Relaxed crystal structures

Al2Si2O7 (P21/c), relaxed in r2SCAN:
{"group": "P2_1/c", "cell": {"a": 4.737, "b": 9.294, "c": 5.35, "beta": 103.69}, "sites": [["Al", "4e", 0.3442, 0.1873, 0.6539], ["Si", "4e", 0.1545, 0.6004, 0.3284], ["O", "2a", 0, 0, 0], ["O", "4e", 0.1047, 0.2105, 0.3177], ["O", "4e", 0.2998, 0.4995, 0.1543], ["O", "4e", 0.4127, 0.7047, 0.4994]]}

Al2Ge2O7 (P21/c), relaxed in r2SCAN:
{"group": "P2_1/c", "cell": {"a": 4.972, "b": 9.604, "c": 5.405, "beta": 104.48}, "sites": [["Al", "4e", 0.3349, 0.1912, 0.6622], ["Ge", "4e", 0.1614, 0.6017, 0.32], ["O", "2a", 0, 0, 0], ["O", "4e", 0.1016, 0.2193, 0.3303], ["O", "4e", 0.3067, 0.4908, 0.1438], ["O", "4e", 0.4307, 0.7113, 0.4968]]}

Ga2Ge2O7 (P21/c), relaxed in r2SCAN:
{"group": "P2_1/c", "cell": {"a": 4.984, "b": 9.689, "c": 5.583, "beta": 103.09}, "sites": [["Ga", "4e", 0.3407, 0.1859, 0.6564], ["Ge", "4e", 0.1577, 0.6033, 0.323], ["O", "2a", 0, 0, 0], ["O", "4e", 0.1005, 0.2186, 0.3253], ["O", "4e", 0.3073, 0.5012, 0.1384], ["O", "4e", 0.4201, 0.7096, 0.5006]]}

In2Si2O7 (P21/c), relaxed in r2SCAN:
{"group": "P2_1/c", "cell": {"a": 4.703, "b": 10.343, "c": 5.411, "beta": 97.04}, "sites": [["In", "4e", 0.3927, 0.1523, 0.592], ["Si", "4e", 0.1399, 0.6124, 0.3493], ["O", "2a", 0, 0, 0], ["O", "4e", 0.1167, 0.2082, 0.2661], ["O", "4e", 0.2929, 0.5459, 0.1239], ["O", "4e", 0.384, 0.6841, 0.5402]]}

Sc2Si2O7 (P21/c), relaxed in r2SCAN:
{"group": "P2_1/c", "cell": {"a": 4.682, "b": 10.18, "c": 5.293, "beta": 96.75}, "sites": [["Sc", "4e", 0.3956, 0.1528, 0.5918], ["Si", "4e", 0.1389, 0.6149, 0.3462], ["O", "2a", 0, 0, 0], ["O", "4e", 0.1259, 0.2089, 0.2695], ["O", "4e", 0.2991, 0.5468, 0.1206], ["O", "4e", 0.3816, 0.6874, 0.5438]]}
